Relaxed surfaces of Mn3Co2As5 (P63/mmc)

Miller indices refer to the conventional cell with roughly a = 3.7 Å, c = 26.6 Å. A slab's termination, or an adsorbate's site, needn't be the most stable one. Unless it was free, the lattice is the bulk crystal's, which may come from another functional.

A (10-12) slab (40 As, 16 Co and 24 Mn atoms, net moment 96.8 μB), relaxed in r2SCAN:
80
Lattice="3.7154 0 0 0 27.4123 0 0 0 28.876" pbc="T T F"
As 0 19.024 7.221
Mn 1.858 17.389 7.77
As 0 15.657 8.187
As 0 23.785 8.476
Mn 1.858 19.998 8.685
As 1.858 13.146 9.213
Co 1.858 22.576 9.319
As 0 1.403 9.507
Co 1.858 15.538 9.581
Mn 1.858 25.008 9.803
Mn 0 11.494 10.042
As 0 21.218 9.956
As 1.858 17.95 10.311
Co 1.858 0.192 10.374
As 1.858 9.928 10.471
Co 0 14.027 10.542
Mn 1.858 2.645 10.815
As 0 7.216 10.848
As 0 26.264 11.035
Mn 0 16.476 11.214
Mn 1.858 5.652 11.605
As 1.858 23.109 11.595
Mn 0 19.256 11.725
As 1.858 14.829 11.885
As 0 3.927 12.03
Co 1.858 8.202 12.107
Co 0 21.792 12.344
As 0 12.433 12.367
As 1.858 0.772 12.643
Mn 1.858 10.715 12.886
Mn 0 24.366 12.891
As 1.858 20.456 13.109
As 0 8.991 13.439
Co 0 26.91 13.434
As 0 17.411 13.591
Co 1.858 13.224 13.663
Mn 0 2.05 13.918
As 1.858 6.616 13.925
As 1.858 25.58 14.216
Mn 1.858 15.743 14.35
Mn 0 4.871 14.526
As 0 22.446 14.66
As 0 13.998 14.951
Mn 1.858 18.564 14.958
Co 0 7.39 15.213
As 1.858 3.203 15.285
As 1.858 11.623 15.437
Co 1.858 21.116 15.442
As 0 0.158 15.767
Mn 0 9.899 15.99
Mn 1.858 23.66 15.985
As 0 19.842 16.232
As 1.858 8.181 16.509
Co 1.858 26.234 16.532
Co 0 12.412 16.769
As 1.858 16.687 16.846
As 0 5.785 16.991
Mn 1.858 1.358 17.151
Mn 0 14.962 17.271
As 0 24.917 17.281
Mn 1.858 4.138 17.662
As 1.858 21.762 17.841
As 1.858 13.397 18.028
Mn 0 17.969 18.061
Co 1.858 6.587 18.334
As 0 10.685 18.405
Co 0 20.422 18.502
As 0 2.664 18.565
Mn 1.858 9.12 18.834
As 1.858 26.808 18.92
Mn 0 23.019 19.073
Co 0 5.076 19.295
As 1.858 19.211 19.369
Co 0 25.45 19.557
As 0 7.468 19.663
Mn 0 0.616 20.191
As 1.858 24.242 20.4
As 1.858 4.957 20.689
Mn 0 3.225 21.106
As 1.858 1.59 21.655

A (10-12) slab (40 As, 16 Co and 24 Mn atoms, net moment 99.8 μB), relaxed in r2SCAN:
80
Lattice="3.7154 0 0 0 27.4123 0 0 0 28.876" pbc="T T F"
As 0 18.876 7.284
Mn 1.858 17.246 8.047
As 0 23.849 8.476
As 0 15.693 8.595
Mn 1.858 20.007 8.631
As 1.858 13.042 8.936
Co 1.858 22.637 9.307
As 0 1.523 9.598
Mn 0 11.49 9.585
Mn 1.858 25.081 9.806
As 0 21.256 9.894
As 1.858 9.741 9.959
Co 0 13.951 10.254
Co 1.858 0.275 10.429
As 1.858 18.142 10.408
Mn 1.858 2.717 10.94
As 0 7.297 10.9
Mn 0 16.464 10.987
As 0 26.332 11.055
Co 0 9.744 11.368
As 1.858 14.749 11.569
As 1.858 23.161 11.572
Mn 0 19.322 11.737
Mn 1.858 5.712 11.779
As 0 12.284 12.051
As 0 3.994 12.194
Co 1.858 8.203 12.271
Co 0 21.836 12.308
As 1.858 0.814 12.719
Mn 1.858 10.68 12.899
Mn 0 24.393 12.878
As 1.858 20.511 13.09
Co 1.858 13.182 13.391
As 0 17.368 13.44
Co 0 26.932 13.465
As 0 8.989 13.638
Mn 0 2.081 14.044
Mn 1.858 15.691 14.12
As 1.858 6.647 14.162
As 1.858 25.577 14.227
As 0 22.449 14.649
As 0 13.967 14.714
Mn 0 4.923 14.756
Mn 1.858 18.533 14.832
As 1.858 11.625 15.238
As 1.858 3.246 15.436
Co 1.858 21.094 15.411
Co 0 7.432 15.485
As 0 0.103 15.786
Mn 0 9.934 15.977
Mn 1.858 23.634 15.998
As 0 19.8 16.157
Co 0 12.411 16.605
Co 1.858 26.191 16.568
As 1.858 16.62 16.682
As 1.858 8.33 16.825
Mn 1.858 1.292 17.139
Mn 0 14.902 17.097
As 0 5.865 17.307
As 0 24.865 17.304
Co 1.858 10.87 17.508
As 1.858 21.695 17.821
Mn 1.858 4.15 17.889
Mn 0 17.897 17.936
As 1.858 13.317 17.976
Co 0 20.339 18.447
As 0 2.472 18.468
Co 1.858 6.663 18.622
As 0 10.873 18.917
As 1.858 26.77 18.982
Mn 0 22.946 19.07
Mn 1.858 9.124 19.291
As 1.858 19.091 19.278
Co 0 25.389 19.569
As 0 7.572 19.94
Mn 0 0.607 20.245
As 1.858 4.921 20.281
As 1.858 24.178 20.4
Mn 0 3.368 20.829
As 1.858 1.738 21.592

A (10-10) slab (40 As, 16 Co and 24 Mn atoms, net moment 98.9 μB), relaxed in r2SCAN:
80
Lattice="3.7154 0 0 0 26.6462 0 0 0 26.078" pbc="T T F"
As 0 3.606 7.165
As 0 9.717 7.165
As 0 19.985 7.242
As 0 14.885 7.265
As 0 25.084 7.265
Mn 1.858 5.104 8.187
Mn 1.858 8.219 8.187
Co 1.858 2.605 8.271
Co 1.858 10.718 8.271
Mn 1.858 13.384 8.272
Mn 1.858 18.573 8.315
Mn 1.858 21.396 8.315
Mn 1.858 26.586 8.272
Co 1.858 15.864 8.362
Co 1.858 24.106 8.362
As 0 6.662 9.068
As 0 1.439 9.207
As 0 11.884 9.207
As 0 17.056 9.263
As 0 22.913 9.263
As 1.858 3.674 10.364
As 1.858 9.649 10.364
As 1.858 14.833 10.45
As 1.858 25.136 10.45
As 1.858 19.985 10.478
Mn 0 5.209 11.317
Mn 0 8.114 11.317
Mn 0 0 11.441
Co 0 2.599 11.407
Co 0 10.724 11.407
Mn 0 13.323 11.441
Co 0 15.945 11.474
Mn 0 18.526 11.504
Mn 0 21.443 11.504
Co 0 24.024 11.474
As 1.858 6.662 12.4
As 1.858 1.475 12.473
As 1.858 11.848 12.473
As 1.858 17.055 12.547
As 1.858 22.914 12.547
As 0 3.732 13.531
As 0 9.591 13.531
As 0 14.798 13.605
As 0 25.171 13.605
As 0 19.985 13.678
Mn 1.858 0 14.637
Co 1.858 2.622 14.604
Mn 1.858 5.203 14.574
Mn 1.858 8.12 14.574
Co 1.858 10.701 14.604
Mn 1.858 13.323 14.637
Co 1.858 15.922 14.671
Co 1.858 24.047 14.671
Mn 1.858 18.532 14.761
Mn 1.858 21.437 14.761
As 0 1.51 15.628
As 0 6.662 15.6
As 0 11.813 15.628
As 0 16.997 15.714
As 0 22.973 15.714
As 1.858 3.733 16.815
As 1.858 9.59 16.815
As 1.858 14.762 16.871
As 1.858 25.207 16.871
As 1.858 19.985 17.01
Co 0 2.54 17.715
Co 0 10.783 17.715
Mn 0 0.06 17.805
Mn 0 5.25 17.763
Mn 0 8.073 17.763
Mn 0 13.263 17.805
Co 0 15.928 17.807
Co 0 24.041 17.807
Mn 0 18.427 17.891
Mn 0 21.542 17.891
As 1.858 1.562 18.813
As 1.858 6.662 18.836
As 1.858 11.761 18.813
As 1.858 16.929 18.913
As 1.858 23.04 18.913

A (10-11) slab (40 As, 16 Co and 24 Mn atoms, net moment 98 μB), relaxed in r2SCAN with the first 35 atoms held:
80
Lattice="3.7154 0 0 1.8577 26.8398 0 0 0 28.2114" pbc="T T F"
As 1.858 5.713 11.488
Co 3.715 15.047 11.535
As 1.858 24.343 11.577
Mn 3.715 17.62 11.846
As 1.858 10.859 12.11
As 3.715 2.662 12.2
Mn 3.715 20.518 12.196
Co 3.715 23.091 12.506
As 1.858 16.018 12.732
Mn 3.715 25.683 12.819
As 3.715 8.508 12.906
Co 1.858 1.434 13.132
Mn 1.858 4.007 13.443
As 1.858 21.863 13.438
As 3.715 13.666 13.529
Mn 1.858 6.905 13.793
As 3.715 0.182 14.061
Co 1.858 9.478 14.103
As 3.715 18.812 14.15
Mn 1.858 12.07 14.416
As 3.715 5.328 14.683
Co 1.858 14.661 14.729
As 3.715 23.958 14.772
Mn 1.858 17.234 15.04
As 3.715 10.473 15.304
As 1.858 2.276 15.394
Mn 1.858 20.132 15.39
Co 1.858 22.705 15.701
As 3.715 15.632 15.927
Mn 1.858 25.297 16.014
As 1.858 8.122 16.1
Co 3.715 1.049 16.327
Mn 3.715 3.621 16.637
As 3.715 21.477 16.633
As 1.858 13.28 16.723
As 3.715 14.361 7.32
As 3.715 19.56 7.808
Mn 1.858 12.76 8.227
As 3.715 24.691 8.446
Co 1.858 15.288 8.466
Mn 1.858 18.025 8.697
As 3.715 11.321 9.004
Mn 1.858 20.851 9.035
As 1.858 3.025 9.058
As 3.715 16.402 9.447
Co 1.858 23.563 9.396
Mn 1.858 26.058 9.638
As 1.858 8.723 9.768
Co 3.715 1.876 10.004
As 3.715 22.261 10.157
Mn 3.715 4.358 10.274
As 1.858 14.056 10.433
Mn 3.715 7.3 10.737
As 1.858 0.583 10.785
Co 3.715 9.853 10.889
As 1.858 19.187 11.002
Mn 3.715 12.447 11.233
Mn 3.715 6.524 16.961
As 3.715 26.65 17.196
Co 3.715 9.092 17.305
Mn 3.715 11.656 17.538
As 1.858 18.401 17.483
Co 3.715 14.303 17.847
As 1.858 5.097 17.933
As 1.858 23.568 18.037
Mn 3.715 16.773 18.242
Co 1.858 7.689 18.451
As 1.858 10.107 18.525
As 3.715 1.877 18.633
Mn 3.715 19.805 18.588
Co 3.715 22.294 18.831
As 1.858 15.161 19.062
Mn 3.715 24.939 19.161
Co 1.858 0.577 19.399
Mn 1.858 3.233 19.758
As 3.715 7.62 19.833
As 1.858 21.154 19.794
Mn 1.858 5.934 20.383
As 1.858 26.303 20.357
As 3.715 4.356 21.108

A (10-13) slab (40 As, 16 Co and 24 Mn atoms, net moment 97.5 μB), relaxed in r2SCAN with the first 40 atoms held:
80
Lattice="3.7154 0 0 1.8577 28.3407 0 0 0 28.5164" pbc="T T F"
Mn 3.715 3.252 11.418
As 3.715 15.867 11.425
As 1.858 19 11.419
Mn 3.715 22.861 11.677
As 1.858 1.514 11.929
Mn 1.858 14.13 11.936
As 1.858 26.722 11.935
Co 3.715 5.688 12.301
As 3.715 12.369 12.439
Co 3.715 25.315 12.566
As 1.858 9.898 12.685
Mn 1.858 16.874 12.931
Mn 3.715 8.143 13.19
As 3.715 20.74 13.19
As 1.858 23.886 13.189
Mn 3.715 27.752 13.449
As 1.858 6.387 13.695
Co 1.858 19.311 13.813
As 3.715 3.917 13.94
Co 3.715 10.597 14.079
Mn 1.858 2.156 14.443
As 3.715 17.905 14.445
As 1.858 14.771 14.45
Mn 1.858 21.765 14.702
As 3.715 0.418 14.955
Mn 3.715 13.034 14.962
As 3.715 25.626 14.96
Co 1.858 4.592 15.326
As 1.858 11.273 15.464
Co 1.858 24.22 15.592
As 3.715 8.802 15.71
Mn 3.715 15.778 15.956
Mn 1.858 7.047 16.215
As 1.858 19.644 16.216
As 3.715 22.79 16.214
Mn 1.858 26.656 16.474
As 3.715 5.291 16.72
Co 3.715 18.215 16.839
As 1.858 2.821 16.966
Co 1.858 9.501 17.104
As 3.715 22.855 7.292
Co 1.858 21.528 7.998
As 1.858 17.05 8.387
As 3.715 20.138 8.382
Mn 1.858 23.886 8.729
Mn 3.715 15.402 8.915
As 1.858 13.671 9.029
As 3.715 27.778 8.956
Co 1.858 26.428 9.613
As 3.715 10.834 9.657
Mn 3.715 18.002 9.861
As 3.715 25.003 10.099
Co 3.715 13.105 10.188
As 1.858 21.746 10.238
Mn 1.858 9.108 10.336
Mn 3.715 0.447 10.447
As 3.715 7.52 10.736
Co 3.715 20.414 10.84
As 1.858 4.884 10.906
Co 1.858 11.621 11.052
Mn 3.715 1.077 17.435
As 3.715 13.63 17.619
As 1.858 16.983 17.567
Mn 3.715 20.698 17.694
Mn 1.858 11.905 17.882
As 1.858 24.507 18.038
As 3.715 27.818 18.072
Co 3.715 3.5 18.366
As 3.715 10.312 18.485
Co 3.715 23.061 18.524
As 1.858 7.63 18.67
Mn 1.858 14.842 18.686
Co 1.858 1.881 19.148
Mn 3.715 6.018 19.086
As 1.858 21.738 19.185
Mn 3.715 25.588 19.429
As 1.858 4.251 19.754
As 3.715 1.518 20.48
Mn 3.715 28.087 20.644
As 1.858 26.382 20.996

A (10-15) slab (40 As, 16 Co and 24 Mn atoms, net moment 98.1 μB), relaxed in r2SCAN with the first 35 atoms held:
80
Lattice="3.7154 0 0 1.8577 31.1263 0 0 0 25.4296" pbc="T T F"
As 1.858 0.411 10.964
As 1.858 25.426 11.032
As 3.715 19.326 11.108
As 1.858 13.225 11.184
As 3.715 7.114 11.252
Mn 3.715 11.405 11.338
Mn 1.858 17.522 11.272
Co 1.858 30.035 11.31
Mn 1.858 5.289 11.403
As 3.715 15.697 11.423
Co 3.715 23.902 11.366
As 1.858 9.585 11.492
As 3.715 3.485 11.567
As 3.715 28.511 11.643
As 1.858 22.4 11.711
Mn 3.715 1.127 12.649
Co 1.858 7.508 12.743
Co 3.715 13.64 12.687
Mn 3.715 26.137 12.715
Mn 1.858 20.021 12.781
As 1.858 29.874 13.718
As 3.715 23.763 13.787
As 3.715 11.562 13.938
As 1.858 17.663 13.863
As 1.858 5.451 14.007
Mn 3.715 15.859 14.026
Mn 1.858 9.742 14.092
Co 1.858 22.239 14.12
Co 3.715 28.372 14.064
Mn 3.715 3.626 14.158
As 3.715 7.922 14.246
As 1.858 14.034 14.177
As 1.858 1.822 14.322
As 1.858 26.848 14.397
As 3.715 20.737 14.466
Mn 3.715 4.251 7.39
Mn 3.715 29.185 7.547
As 3.715 1.919 8.041
As 3.715 26.859 8.188
As 1.858 17.649 8.301
As 3.715 14.773 8.394
As 1.858 21.067 8.373
As 1.858 8.653 8.471
Mn 3.715 19.365 8.548
Co 1.858 0.557 8.565
As 1.858 5.238 8.669
Mn 1.858 12.942 8.721
Mn 3.715 6.979 8.759
As 3.715 11.306 8.807
Co 1.858 25.485 8.752
As 3.715 24 8.929
As 1.858 30.17 8.867
Co 3.715 16.909 9.391
Mn 1.858 2.789 9.822
Co 1.858 15.256 9.92
Mn 1.858 27.762 9.92
Co 3.715 9.204 9.979
Mn 3.715 21.707 10.006
Mn 3.715 30.545 15.444
Co 3.715 5.901 15.516
Co 1.858 11.957 15.454
Mn 1.858 24.459 15.493
Mn 3.715 18.391 15.614
Co 1.858 4.263 16.053
As 3.715 28.158 16.511
As 1.858 9.857 16.623
As 1.858 22.196 16.583
Co 1.858 26.711 16.621
Mn 3.715 8.221 16.708
Mn 1.858 14.203 16.671
As 3.715 15.954 16.763
Co 3.715 20.683 16.75
Mn 1.858 1.782 16.882
As 1.858 6.393 17.042
As 3.715 12.516 16.955
As 3.715 0.067 17.079
As 3.715 3.5 17.115
As 3.715 25.357 17.102
As 1.858 19.339 17.338
Mn 1.858 17.015 17.998
